Relaxed structures: amorphous SiO2/HfO2 with an oxide layer of 75% Be and 25% Na

Each slab has the added oxide between SiO2 below and HfO2 above. Learned potentials melted, quenched and relaxed it. DFT then relaxed only its middle, for up to 12 steps.

A slab (Be6Hf24Na2O103Si24), relaxed in r2SCAN:
159
Lattice="10.5 0 0 0 10.5 0 0 0 28" pbc="T T F"
O 7.79 6.24 5.436
O 10.41 6.859 5.426
O 4.939 6.402 5.488
O 6.233 4.165 5.661
O 9.533 4.225 5.766
O 2.525 7.428 5.811
O 0.733 9.463 5.797
O 2.498 0.951 5.976
Si 6.339 5.727 5.991
Si 9.263 5.832 6.019
O 10.414 1.648 6.083
O 7.831 2.153 6.058
Si 0.988 7.881 6.147
O 5.089 1.95 6.22
Si 1.001 0.464 6.424
Si 6.422 2.822 6.529
Si 9.294 2.764 6.492
Si 3.802 6.824 6.603
Si 3.625 1.691 6.888
O 2.949 3.075 7.374
O 3.467 5.588 7.636
O 6.349 5.993 7.598
O 9.305 6.053 7.643
O 4.55 7.909 7.568
O 0.857 7.606 7.749
O 0.977 0.293 8.03
O 1.061 4.887 7.986
O 3.947 0.714 8.121
O 9.174 3.035 8.116
O 6.599 3.22 8.116
O 7.126 8.416 8.073
Si 2.572 4.368 8.249
Si 5.906 7.375 8.303
Si 0.24 6.236 8.379
O 9.079 9.995 8.761
O 6.504 0.295 8.866
Na 2.843 9.128 8.865
Si 7.905 3.385 9.093
Si 7.565 9.588 9.092
Si 0.024 0.054 9.289
Si 5.041 0.718 9.327
O 7.932 4.816 9.686
O 3.181 4.142 9.76
O 4.949 2.186 9.93
O 5.428 7.416 9.878
O 10.43 6.339 9.975
O 0.982 9.499 10.068
O 0.009 1.388 10.161
O 4.575 9.931 10.217
O 7.874 2.27 10.308
Si 4.475 3.576 10.619
O 7.12 9.193 10.62
Be 7.059 5.455 10.713
Si 5.57 8.749 10.868
O 5.621 4.647 11.066
O 7.855 6.681 11.192
Si 9.454 6.731 11.316
O 10.03 8.233 11.624
Si 0.79 9.19 11.668
Si 0.309 1.593 11.757
Si 8.083 2.128 11.944
O 1.8 2.139 11.959
O 4.18 3.006 12.127
O 2.25 8.761 12.187
O 9.669 2.583 12.284
O 4.917 8.636 12.335
O 0.286 0.066 12.381
O 8.082 0.621 12.516
O 7.092 3.127 12.692
Be 5.788 3.921 12.72
O 9.783 6.019 12.743
Si 3.11 2.007 12.91
O 3.598 0.448 12.96
Si 3.55 9.297 13.073
O 8.781 8.284 14.013
O 5.354 4.525 14.057
Si 9.137 6.694 14.126
O 2.933 2.734 14.312
Hf 8.858 10.285 14.26
O 7.728 5.943 14.5
O 3.444 8.754 14.541
Na 7.609 3.476 14.88
O 0.06 0.391 15
O 7.653 1.046 15.238
O 3.975 6.299 15.174
O 10.242 6.423 15.254
Hf 3.836 4.169 15.379
Hf 5.988 6.289 15.408
Be 3.043 7.517 15.377
O 1.934 7.336 16.442
O 8.855 9.553 16.487
O 4.459 2.692 16.582
O 2.132 4.538 16.606
O 5.781 4.838 16.652
O 6.65 7.79 16.656
Hf 0.416 0.207 16.927
Hf 0.59 5.872 16.947
O 2.308 9.863 16.878
O 9.159 4.804 17.049
Be 8.166 8.238 16.98
O 5.548 10.403 16.956
Hf 7.543 0.567 17.153
Hf 3.726 0.79 17.343
O 1.771 1.736 17.389
O 9.502 1.539 17.583
Be 8.31 5.805 17.939
O 7.176 2.352 18.035
O 8.794 7.275 17.99
O 4.112 7.452 18.089
Hf 2.308 8.297 18.24
Hf 5.523 3.539 18.271
Hf 5.576 8.747 18.273
Hf 9.054 3.308 18.369
Hf 2.348 3.389 18.359
O 0.694 7.005 18.647
O 0.482 4.203 18.737
O 0.325 9.499 18.669
O 4.005 2.063 18.846
O 3.914 4.639 18.822
O 7.468 4.783 18.828
O 7.349 9.766 18.775
O 3.898 9.865 18.847
Be 9.926 8.051 18.91
O 2.214 3.34 20.446
O 5.712 3.338 20.446
O 9.212 3.339 20.447
O 2.211 8.589 20.447
O 5.713 8.589 20.449
O 9.212 8.589 20.449
O 2.214 0.614 20.642
O 5.715 0.614 20.642
O 9.212 0.613 20.646
O 2.216 5.865 20.639
O 5.712 5.864 20.642
O 9.213 5.862 20.645
Hf 3.963 4.75 20.931
Hf 0.464 4.75 20.93
Hf 7.462 4.751 20.931
Hf 0.463 10 20.933
Hf 3.963 10.001 20.931
Hf 7.463 10 20.936
Hf 2.214 2.087 22.029
Hf 5.714 2.085 22.029
Hf 9.213 2.085 22.031
Hf 2.215 7.334 22.029
Hf 5.713 7.335 22.032
Hf 9.214 7.335 22.032
O 0.464 3.377 22.4
O 3.963 3.378 22.402
O 7.459 3.377 22.401
O 0.463 8.625 22.404
O 3.959 8.628 22.401
O 7.463 8.627 22.407
O 0.464 0.937 22.456
O 3.964 0.938 22.456
O 7.462 0.938 22.46
O 0.466 6.185 22.455
O 3.964 6.187 22.458
O 7.462 6.188 22.456

A slab (Be6Hf24Na2O103Si24), relaxed in r2SCAN:
159
Lattice="10.5 0 0 0 10.5 0 0 0 28" pbc="T T F"
O 7.074 5.351 5.432
O 8.519 3.264 5.503
O 4.987 6.878 5.592
O 9.658 9.838 5.623
O 0.181 1.954 5.771
O 0.359 4.674 5.784
O 10.15 7.222 5.795
O 5.812 2.971 5.87
O 3.707 4.437 5.907
O 2.232 6.563 5.862
O 7.643 7.976 5.873
Si 7.146 3.866 6.1
Si 6.57 6.749 6.082
Si 9.993 3.36 6.194
Si 3.713 6.039 6.255
Si 9.18 8.419 6.299
Si 0.029 0.477 6.423
Si 0.732 6.16 6.363
O 3.584 1.677 6.515
Si 4.358 3.107 6.604
O 1.559 10.446 6.631
Si 2.772 0.63 7.474
O 7.267 3.893 7.725
O 6.54 6.491 7.671
O 9.819 3.483 7.806
O 9.779 0.637 7.867
O 3.912 6.239 7.859
O 9.44 8.628 7.918
O 0.684 6.24 7.993
O 3.672 9.899 8.075
O 4.418 3.445 8.174
O 7.178 1.351 8.422
O 2.139 1.494 8.702
Si 8.556 4.02 8.68
Si 5.299 6.483 8.682
Si 9.726 9.904 8.944
O 8.817 5.601 9.003
Si 3.183 2.786 9.097
Si 10.257 6.378 9.395
O 4.925 7.916 9.367
O 2.134 3.947 9.457
Si 4.305 9.384 9.486
Si 6.975 0.507 9.677
O 5.759 5.491 9.839
O 0.53 9.948 9.901
O 8.34 9.885 9.864
O 5.555 10.28 9.955
O 7.92 3.675 10.22
O 9.645 7.64 10.183
O 3.99 2.379 10.43
Be 7.068 5.208 10.508
Be 8.356 8.376 10.517
O 0.784 5.751 10.574
O 3.084 9.488 10.572
Si 1.838 4.587 10.899
Si 1.641 9.994 11.098
O 7.194 1.246 11.159
O 7.164 8.3 11.432
Si 7.366 2.799 11.534
O 3.473 4.805 11.531
O 1.701 0.996 11.7
Si 4.296 3.284 11.718
O 7.473 5.749 11.846
O 5.877 3.435 11.931
O 1.25 3.546 11.991
O 1.184 9.056 12.338
Si 6.721 7.054 12.359
Si 1.9 2.226 12.732
O 8.321 2.873 12.779
Be 4.018 5.851 12.8
O 5.149 6.883 12.767
Na 7.476 10.164 12.836
O 3.508 2.552 12.921
O 7.305 7.608 13.843
O 10.335 7.474 13.942
Si 1.07 8.511 13.852
O 3.29 5.407 14.043
Be 8.046 3.499 14.097
O 1.269 1.946 14.168
O 2.415 7.783 14.337
O 8.162 4.941 14.591
O 0.844 9.789 14.903
Hf 8.822 6.834 15.021
O 4.415 9.63 15.02
Be 1.438 0.754 15.057
Si 3.025 6.509 15.176
Hf 5.815 8.258 15.206
O 7.103 9.91 15.181
O 7.585 2.693 15.357
O 4.412 6.94 15.927
Na 0.731 4.271 15.994
Hf 7.332 0.926 16.324
O 1.977 6.065 16.34
O 6.975 6.708 16.279
O 2.119 0.828 16.489
O 9.415 8.218 16.464
Hf 7.565 4.487 16.585
O 9.393 0.675 16.686
O 9.326 5.579 16.674
O 5.379 1.36 16.819
Hf 3.871 10.08 16.841
Hf 0.366 9.574 17.045
O 2.372 8.765 17.236
O 5.695 4.463 17.317
O 5.492 8.837 17.382
O 7.698 2.804 17.887
O 0.478 2.957 17.857
Hf 5.8 6.647 18.04
Hf 2.015 6.909 18.202
Hf 9.187 6.977 18.218
Hf 2.163 1.903 18.285
Hf 9.451 1.861 18.299
Hf 5.429 2.676 18.31
Be 6.763 9.303 18.281
O 3.577 3.225 18.352
O 7.355 0.229 18.465
O 0.314 8.238 18.52
O 7.438 8.017 18.616
O 0.482 0.442 18.7
O 3.751 0.512 18.7
O 7.522 5.534 18.656
O 0.445 5.748 18.741
O 3.896 6.192 18.679
O 5.67 1.649 20.326
O 2.165 1.652 20.327
O 9.168 1.651 20.33
O 2.165 6.903 20.328
O 5.67 6.899 20.323
O 9.171 6.9 20.324
O 2.169 4.373 20.523
O 5.669 4.371 20.517
O 9.169 4.372 20.525
O 2.168 9.624 20.525
O 5.67 9.621 20.52
O 9.168 9.623 20.52
Hf 0.417 0.238 20.812
Hf 3.919 0.236 20.809
Hf 7.419 0.238 20.81
Hf 0.419 5.488 20.812
Hf 3.919 5.487 20.808
Hf 7.419 5.486 20.806
Hf 2.168 2.9 21.912
Hf 5.668 2.901 21.909
Hf 9.168 2.9 21.916
Hf 5.669 8.149 21.909
Hf 9.168 8.15 21.91
Hf 2.167 8.151 21.913
O 0.418 1.606 22.287
O 3.918 1.604 22.281
O 7.419 1.606 22.286
O 0.419 4.048 22.339
O 3.919 4.046 22.335
O 7.415 4.048 22.337
O 0.416 6.855 22.286
O 3.92 6.853 22.282
O 7.42 6.855 22.279
O 0.415 9.298 22.337
O 3.919 9.295 22.336
O 7.417 9.297 22.337

A slab (Be6Hf24Na2O103Si24), relaxed in r2SCAN:
159
Lattice="10.5 0 0 0 10.5 0 0 0 28" pbc="T T F"
O 1.726 0.815 5.416
O 8.563 4.352 5.469
O 8.873 7.211 5.549
O 9.904 9.843 5.537
O 4.494 1.259 5.614
O 7.326 1.817 5.74
O 9.898 2.016 5.774
O 2.766 3.223 5.797
O 5.592 3.574 6.021
Si 0.227 0.651 6.078
Si 2.967 1.622 6.108
Si 8.208 5.837 6.125
O 6.58 5.995 6.078
Si 8.563 2.838 6.155
Si 5.797 2.002 6.282
O 1.761 5.754 6.301
Si 9.53 8.482 6.364
Si 2.728 4.519 6.75
Si 5.654 4.928 6.886
O 0.451 7.987 6.918
O 4.114 5.325 7.012
Si 1.43 6.865 7.453
O 8.553 8.902 7.578
O 0.432 0.506 7.693
O 2.876 1.287 7.702
O 8.64 5.703 7.696
O 8.455 3.114 7.769
O 5.712 1.647 7.853
O 2.737 7.598 8.083
O 2.188 3.916 8.166
O 6.353 4.644 8.333
Si 7.969 4.474 8.543
O 4.299 9.754 8.623
Si 1.719 0.686 8.677
O 0.811 6.047 8.705
Si 5.4 0.435 8.936
O 6.681 10.021 8.996
Si 3.128 8.748 9.111
Si 8.082 9.222 9.075
O 1.865 9.719 9.304
Si 1.516 4.779 9.463
O 9.233 10.254 9.684
O 1.577 1.676 9.925
O 8.276 4.326 10.087
O 8.066 7.99 10.101
O 5.164 1.026 10.446
O 0.338 4.042 10.353
O 2.685 5.335 10.512
O 3.351 7.936 10.46
O 9.145 1.96 11.045
Si 9.395 3.57 10.988
Si 9.456 0.356 11.166
Si 3.176 6.648 11.39
Si 1.792 1.24 11.478
O 3.048 0.244 11.648
O 5.289 9.152 11.603
Si 8.464 8.141 11.693
Si 4.673 0.16 11.763
O 0.451 0.358 11.88
O 4.684 6.573 12.131
O 9.803 7.414 12.07
O 8.574 9.788 12.07
O 1.978 2.615 12.283
O 7.177 7.451 12.43
O 8.924 4.084 12.455
O 2.111 6.929 12.562
Si 5.62 7.895 12.588
Na 6.207 4.649 13.145
Be 0.262 6.881 13.106
O 5.073 0.594 13.258
Be 2.133 7.984 13.757
O 10.453 5.48 13.927
Hf 2.564 3.443 13.983
Si 9.383 4.271 14.008
O 5.474 8.31 14.133
O 2.848 9.259 14.142
O 4.452 3.387 14.215
Na 0.65 10.065 14.307
O 0.797 7.664 14.417
O 10.023 2.906 14.538
Hf 4.492 9.969 14.826
O 8.086 4.718 14.923
O 1.902 1.901 15.006
O 2.206 5.123 15.04
Be 0.89 6.194 15.045
Be 0.447 2.291 15.553
Be 4.729 2.732 15.612
O 4.367 1.219 15.919
O 0.485 0.467 16.496
O 5.865 3.438 16.547
O 0.636 6.21 16.617
O 5.704 9.528 16.58
O 3.383 3.283 16.838
Hf 7.414 4.685 16.832
O 6.551 6.619 16.845
O 0.796 3.131 16.879
Hf 2.455 1.342 16.989
Hf 7.342 8.505 17.041
Hf 2.351 5.059 17.087
O 8.246 10.463 17.057
O 8.351 2.792 17.198
O 3.269 6.907 17.151
O 3.05 9.838 17.157
Si 7.951 1.344 17.836
O 9.231 8.266 17.822
Be 2.743 8.363 17.852
O 9.069 5.071 18.08
Hf 10.4 10.194 18.19
Hf 4.888 3.235 18.345
Hf 10.362 6.687 18.311
Hf 4.79 10.133 18.328
Hf 10.109 3.272 18.397
Hf 4.955 6.663 18.351
O 3.916 1.44 18.605
O 6.524 1.358 18.625
O 3.864 4.961 18.615
O 1.233 8.395 18.633
O 1.261 1.241 18.783
O 6.406 4.787 18.751
O 1.104 4.892 18.803
O 6.527 8.457 18.784
O 9.216 1.331 18.884
O 3.97 8.384 18.921
O 0.077 3.127 20.423
O 5.327 3.127 20.429
O 0.075 6.629 20.425
O 5.325 6.63 20.43
O 0.075 10.127 20.424
O 5.324 10.128 20.43
O 2.606 3.128 20.623
O 7.854 3.129 20.627
O 2.604 6.628 20.624
O 7.852 6.631 20.628
O 2.603 10.128 20.624
O 7.852 10.129 20.627
Hf 1.492 1.379 20.907
Hf 6.741 1.379 20.915
Hf 1.493 4.877 20.908
Hf 6.743 4.879 20.914
Hf 1.491 8.378 20.908
Hf 6.739 8.38 20.917
Hf 4.078 3.127 22.014
Hf 9.33 3.128 22.011
Hf 4.076 6.627 22.014
Hf 9.328 6.629 22.011
Hf 4.075 10.128 22.014
Hf 9.328 10.128 22.011
O 0.123 1.379 22.379
O 2.931 1.379 22.437
O 5.372 1.378 22.387
O 8.183 1.379 22.44
O 0.124 4.876 22.379
O 2.932 4.878 22.438
O 5.372 4.878 22.384
O 8.184 4.881 22.439
O 0.123 8.379 22.382
O 2.93 8.378 22.436
O 5.371 8.378 22.389
O 8.183 8.38 22.44

A slab (Be6Hf24Na2O103Si24), relaxed in r2SCAN:
159
Lattice="10.5 0 0 0 10.5 0 0 0 28" pbc="T T F"
O 9.453 1.031 5.445
O 0.976 9.902 5.437
O 2.692 1.472 5.458
O 9.105 8.671 5.644
O 3.424 9.337 5.63
O 3.265 4.152 5.68
O 4.354 6.725 5.703
O 8.498 3.562 5.827
Si 9.963 10.041 5.957
O 0.69 3.065 6.075
O 5.934 4.643 6.115
Si 2.359 10.477 6.052
Si 9.647 2.476 6.24
Si 2.338 2.895 6.208
O 8.193 6.123 6.171
Si 4.397 5.188 6.318
Si 4.208 8.184 6.45
Si 7.524 4.675 6.555
O 5.645 8.907 6.729
Si 8.807 7.499 6.777
O 10.143 7.243 7.64
O 9.979 10.101 7.579
O 2.252 0.192 7.684
O 9.347 2.107 7.803
O 2.799 2.696 7.764
O 3.351 7.867 7.803
O 7.481 0.161 7.931
O 3.961 5.355 7.886
O 7.769 8.031 7.884
Si 6.704 9.219 7.914
O 7.533 4.379 8.142
Si 9.003 0.622 8.36
Si 2.952 1.328 8.629
Si 3.072 6.487 8.639
O 1.5 6.109 8.772
O 4.458 0.77 8.893
Si 0.273 7.087 9.092
O 5.904 9.128 9.323
Si 7.384 3.72 9.628
O 7.35 2.076 9.743
O 9.843 0.637 9.759
O 1.984 1.479 9.911
O 0.766 8.418 9.912
Si 4.899 10.18 10.021
O 9.781 6.41 10.101
O 3.574 6.747 10.185
O 6.098 4.225 10.532
O 8.674 4.191 10.457
Si 0.577 1.149 10.675
O 3.675 9.332 10.671
O 5.611 0.539 11.157
Si 7.062 1.268 11.173
Si 9.027 5.576 11.226
Si 3.672 7.859 11.343
O 8.13 0.161 11.508
O 1.977 4.027 11.521
Si 0.696 8.825 11.478
O 1.023 10.381 11.649
O 0.099 2.291 11.686
Be 0.51 3.748 11.788
O 7.856 6.461 11.808
Si 6.045 3.843 12.135
O 1.988 7.88 12.174
Be 8.552 9.449 12.244
O 6.901 2.449 12.262
O 9.863 8.536 12.332
O 10.082 4.979 12.374
O 4.674 7.635 12.519
O 4.478 3.68 12.593
Si 2.897 4.111 12.793
Be 7.503 6.016 13.227
O 6.78 4.686 13.264
O 2.692 5.617 13.38
O 7.846 9.235 13.59
Na 0.83 1.243 13.719
Si 2.052 7.022 13.7
Be 9.7 5.156 13.93
O 2.518 3.092 14.005
O 5.594 1.176 14.132
Be 4.735 7.552 14.116
O 8.68 6.332 14.244
O 2.895 0.374 14.285
O 3.142 7.814 14.549
O 0.682 7.061 14.565
Na 7.631 3.143 14.738
Hf 9.233 8.255 14.728
Hf 4.026 2.03 14.801
O 9.993 3.953 14.846
O 5.347 6.301 14.771
Hf 6.735 10.246 14.896
O 10.287 9.974 14.98
O 5.215 8.992 15.059
Hf 3.418 9.597 15.586
O 5.158 3.61 15.871
Si 5.571 5.284 15.943
O 7.494 1.195 16.102
O 7.689 8.794 16.062
O 7.146 5.074 16.323
O 1.913 5.055 16.426
O 1.13 1.689 16.536
O 3.89 0.918 16.608
Hf 0.327 3.656 16.569
O 1.878 8.781 16.59
Hf 0.96 6.887 16.807
Hf 0.407 10.208 16.872
O 9.895 8.178 16.977
O 9.966 5.516 17.292
O 4.728 5.671 17.301
Be 5.404 3.349 17.501
O 9.207 3.087 17.655
Hf 7.941 1.493 17.985
Hf 8.158 4.996 17.989
Hf 8.09 8.707 18.026
O 9.332 10.494 18.035
Hf 2.64 1.672 18.081
Hf 3.063 4.98 18.131
O 4.079 3.165 18.193
O 6.723 3.276 18.388
O 1.641 0.018 18.538
O 1.578 3.411 18.492
O 1.843 6.65 18.523
O 7.39 6.847 18.479
O 6.844 10.264 18.512
O 2.875 1.574 20.184
O 8.125 1.573 20.186
O 2.874 5.068 20.182
O 8.124 5.07 20.187
O 2.873 8.573 20.18
O 8.122 8.571 20.185
O 0.347 1.576 20.381
O 5.596 1.569 20.374
O 0.345 5.072 20.378
O 5.596 5.066 20.379
O 0.345 8.573 20.38
O 5.595 8.567 20.377
Hf 1.464 3.324 20.669
Hf 6.714 3.318 20.667
Hf 1.459 6.822 20.664
Hf 6.71 6.818 20.668
Hf 1.461 10.324 20.666
Hf 6.712 10.319 20.667
Hf 4.128 1.567 21.768
Hf 9.377 1.573 21.771
Hf 4.125 5.065 21.768
Hf 9.377 5.07 21.771
Hf 4.123 8.567 21.765
Hf 9.373 8.571 21.77
O 2.833 3.322 22.144
O 8.082 3.321 22.144
O 2.829 6.823 22.135
O 8.079 6.824 22.142
O 2.831 10.319 22.139
O 8.08 10.322 22.142
O 0.025 3.324 22.197
O 5.275 3.314 22.193
O 0.021 6.82 22.193
O 5.27 6.816 22.192
O 0.022 10.323 22.192
O 5.272 10.318 22.189

A slab (Be6Hf24Na2O103Si24), relaxed in r2SCAN:
159
Lattice="10.5 0 0 0 10.5 0 0 0 28" pbc="T T F"
O 9.097 1.572 5.412
O 8.231 4.339 5.501
O 7.171 6.848 5.502
O 8.261 9.441 5.558
O 0.413 10.182 5.801
Si 9.341 0.075 6.063
Si 8.939 3.014 6.204
O 5.529 4.785 6.173
Si 7.1 5.345 6.183
Si 7.196 8.347 6.19
O 5.653 8.899 6.208
O 3.192 10.084 6.153
O 5.599 0.946 6.386
O 2.897 3.779 6.625
O 10.487 3.394 6.715
Si 4.717 10.113 6.773
Si 1.708 10.411 6.785
O 1.726 1.472 7.224
O 7.702 2.66 7.228
Si 4.393 4.19 7.231
Si 1.526 3.075 7.289
Si 6.295 1.896 7.525
O 9.164 0.213 7.681
O 7.541 5.536 7.742
O 7.702 8.119 7.72
O 5.116 2.912 7.927
O 1.435 9.415 8.041
O 4.487 10.1 8.382
O 4.138 5.215 8.464
O 6.744 0.899 8.716
Si 7.386 6.855 8.686
O 1.603 3.578 8.822
Si 8.28 0.438 9.001
O 5.848 6.997 9.185
Si 1.39 9.166 9.642
O 1.383 7.527 9.701
Si 4.845 5.86 9.756
O 8.013 9.566 9.834
O 8.895 1.56 9.983
O 8.342 6.715 9.975
Si 4.289 10.087 9.973
O 2.926 9.334 10.338
Si 1.663 3.824 10.411
O 4.079 1.097 10.495
O 5.729 4.736 10.53
O 0.368 9.922 10.523
O 1.48 5.335 10.817
O 3.774 6.572 10.761
O 5.496 9.413 10.835
Si 2.138 6.771 10.882
O 3.087 3.345 11.055
Si 7.083 9.573 11.145
O 0.459 3.155 11.257
Si 8.386 1.696 11.513
O 7.634 3.136 11.599
Si 8.288 6.896 11.582
Si 3.415 1.901 11.709
Si 6.638 4.378 11.819
O 7.341 0.492 11.876
O 7.501 8.263 12.017
O 9.756 6.762 12.184
O 1.968 1.392 12.303
O 7.412 5.714 12.259
O 1.801 7.421 12.369
Na 1.493 9.781 12.486
O 9.617 1.491 12.553
Si 0.558 2.218 12.566
O 4.434 1.769 12.96
O 5.656 3.995 13.061
Si 0.354 7.34 13.212
Na 4.785 7.721 13.276
Si 5.554 2.536 13.85
O 10.388 8.753 13.775
O 0.711 2.834 14.071
O 2.829 4.534 14.099
O 6.913 1.835 14.188
Be 4.362 4.657 14.435
O 0.655 6.298 14.436
Be 2.047 3.36 14.721
Be 7.799 0.716 14.767
Be 2.029 5.626 14.822
O 4.448 9.401 14.771
O 1.785 10.204 14.76
O 4.918 5.994 14.919
O 7.257 9.796 15.097
O 4.791 3.158 15.164
O 9.27 0.94 15.31
Be 3.17 10.083 15.304
Be 7.849 8.464 15.482
Hf 0.102 9.718 15.627
O 9.191 7.905 15.978
Hf 10.38 2.453 16.204
O 1.914 3.076 16.225
O 2.035 5.674 16.347
Hf 5.48 9.643 16.404
O 6.769 7.863 16.453
O 9.847 4.485 16.566
Hf 0.082 6.41 16.59
O 6.826 4.516 16.662
O 1.136 8.224 16.667
O 3.591 0.047 16.795
O 6.248 1.079 16.823
Hf 5.496 6.23 16.779
O 0.712 0.781 16.916
Hf 5.4 2.965 17.155
O 4.322 7.888 17.339
O 4.339 4.829 17.592
O 8.992 2.468 17.728
O 9.022 9.777 17.847
Hf 2.432 4.299 17.92
Hf 2.335 1.041 18.069
O 3.763 2.515 18.14
Hf 8.231 4.459 18.062
Hf 2.494 7.956 18.105
Hf 7.831 0.845 18.15
O 9.239 6.348 18.17
Hf 8.039 8.008 18.152
O 1.228 2.775 18.63
O 1.472 6.206 18.581
O 6.708 6.282 18.588
O 6.56 9.616 18.561
O 6.727 2.821 18.669
O 1.755 9.689 18.715
O 2.608 0.961 20.239
O 7.86 0.969 20.246
O 2.61 4.465 20.24
O 7.86 4.459 20.246
O 2.61 7.963 20.244
O 7.859 7.963 20.245
O 0.081 0.963 20.434
O 5.332 0.965 20.435
O 0.082 4.465 20.437
O 5.332 4.462 20.438
O 0.081 7.964 20.438
O 5.333 7.963 20.439
Hf 1.197 2.714 20.721
Hf 6.45 2.713 20.731
Hf 1.198 6.215 20.727
Hf 6.447 6.212 20.728
Hf 1.197 9.714 20.725
Hf 6.447 9.715 20.726
Hf 3.86 0.962 21.824
Hf 9.113 0.963 21.829
Hf 3.86 4.461 21.827
Hf 9.113 4.462 21.83
Hf 3.861 7.962 21.828
Hf 9.112 7.963 21.829
O 2.567 2.714 22.194
O 7.817 2.716 22.208
O 10.261 2.712 22.25
O 2.567 6.214 22.201
O 7.817 6.215 22.201
O 2.567 9.717 22.199
O 7.817 9.717 22.199
O 5.008 2.711 22.253
O 5.008 6.212 22.253
O 10.259 6.213 22.252
O 5.007 9.713 22.25
O 10.259 9.713 22.253

A slab (Be6Hf24Na2O103Si24), relaxed in r2SCAN:
159
Lattice="10.5 0 0 0 10.5 0 0 0 28" pbc="T T F"
O 8.393 4.509 5.205
O 8.244 7.063 5.195
O 7.973 9.884 5.28
O 0.347 5.81 5.417
O 7.394 2.097 5.547
O 5.726 4.216 5.68
O 3.001 4.612 5.709
Si 9.213 5.822 5.732
O 9.852 1.128 5.883
Si 7.237 3.66 5.984
Si 8.273 8.459 6.037
Si 8.248 0.815 6.056
O 0.649 3.451 6.127
Si 1.443 4.853 6.22
O 4.195 2.248 6.316
Si 4.308 3.884 6.404
O 9.821 8.393 6.473
Si 0.405 1.994 6.764
O 1.873 1.411 7.014
O 1.326 9.439 7.283
Si 3.43 1.327 7.404
O 9.158 5.789 7.358
O 7.431 8.527 7.452
O 3.8 10.243 7.509
O 7.784 0.582 7.61
O 7.485 3.846 7.597
O 1.698 5.361 7.75
Si 0.031 8.687 7.876
O 4.382 4.26 8.007
O 3.086 7.684 8.071
Si 2.68 9.255 8.131
O 10.147 2.132 8.159
Si 8.338 4.94 8.455
Si 7.905 9.722 8.491
Si 1.965 6.646 8.689
O 0.535 7.417 8.746
O 9.495 9.501 8.82
O 3.798 1.893 8.876
O 7.223 5.735 9.337
Si 4.432 3.345 9.352
O 9.431 4.239 9.434
Si 9.899 2.693 9.656
O 2.325 9.597 9.675
O 7.057 9.619 9.83
O 5.942 3.527 10.059
O 2.219 6.212 10.184
O 8.716 1.958 10.488
O 3.459 3.92 10.505
O 0.728 2.525 10.606
Si 6.585 4.963 10.627
Si 2.356 9.46 11.271
Be 7.009 9.738 11.299
O 5.291 5.617 11.397
O 7.878 5.017 11.636
Si 1.569 6.497 11.631
O 3.915 9.34 11.701
Si 3.963 4.732 11.828
O 1.592 8.118 11.844
O 1.75 0.314 11.879
O 0.069 5.908 11.891
Si 1.004 1.76 12.027
Si 8.52 1.566 12.072
O 7.516 0.329 12.174
O 2.701 5.636 12.466
Si 9.032 5.835 12.46
O 6.239 8.594 12.51
O 8.536 7.377 12.606
O 10.045 1.323 12.651
O 7.879 2.703 13.013
O 4.253 3.676 12.998
Si 4.681 8.924 13.05
O 1.769 2.602 13.156
Na 5.768 1.831 13.459
Si 7.354 7.925 13.574
Be 2.837 3.578 13.706
O 4.057 7.635 13.759
O 9.004 5.107 13.935
Be 8.212 3.727 14.033
O 4.721 10.171 14.076
O 6.777 6.69 14.47
O 7.875 9.062 14.563
Na 0.759 1.125 14.819
O 2.808 4.46 14.971
Hf 3.518 6.559 15.323
O 7.672 3.719 15.488
Hf 7.97 5.818 15.866
O 5.422 1.781 15.98
O 1.85 7.069 16.011
Hf 4.524 10.44 16.068
O 9.523 7.243 16.192
O 9.963 10.334 16.182
O 2.632 0.69 16.423
O 10.297 2.601 16.416
Hf 8.467 9.06 16.436
Be 2.841 4.106 16.453
O 4.387 8.235 16.51
Be 8.779 3.192 16.576
O 4.206 5.2 16.808
O 6.487 9.895 16.822
Hf 5.563 3.436 17.038
O 9.404 4.778 17.171
O 7.296 7.393 17.201
O 1.58 4.616 17.308
Hf 0.498 6.339 17.323
Be 0.514 3.473 17.517
O 6.88 4.935 17.478
O 8.113 2.135 17.616
Hf 9.939 1.033 17.736
O 3.464 3.102 17.68
O 4.471 0.287 18.148
Hf 5.672 8.109 18.064
Hf 2.699 1.187 18.295
Hf 6.711 0.728 18.411
O 8.556 10.18 18.366
Hf 3.342 5.279 18.722
O 0.98 10.486 18.734
O 0.785 2.555 18.787
O 5.801 2.661 18.813
O 5.003 6.402 18.92
Hf 8.223 5.293 18.973
O 1.969 6.653 18.953
O 10.015 6.158 19.086
O 6.215 9.484 19.437
O 7.492 6.917 19.947
O 9.109 4.009 20.287
O 9.768 8.235 20.285
O 4.093 4.546 20.48
O 4.111 1.167 20.64
O 6.724 1.165 20.589
O 9.431 1.269 20.618
O 6.621 4.612 20.599
O 4.161 8.016 20.605
Hf 0.018 10.076 20.554
O 1.339 4.639 20.823
Hf 0.669 6.635 20.806
Hf 5.601 2.893 20.976
Hf 5.707 6.426 21.006
O 1.411 0.98 21.148
Hf 0.269 2.837 21.083
Hf 5.508 10.105 21.319
O 1.433 8.584 21.353
Hf 8.282 7.848 21.677
O 6.306 8.374 21.808
Hf 8.193 4.54 22.001
O 9.586 6.272 22.014
Hf 2.887 4.642 22.125
O 9.021 9.747 22.116
Hf 8.061 1.226 22.154
Hf 2.986 1.362 22.287
Hf 3.127 7.989 22.263
O 4.234 2.963 22.516
O 6.955 2.978 22.484
O 7.156 6.213 22.503
O 4.312 6.254 22.525
O 9.43 2.896 22.636
O 1.857 6.397 22.567
O 1.756 2.972 22.688
O 3.688 9.943 22.711
O 6.445 0.283 22.894
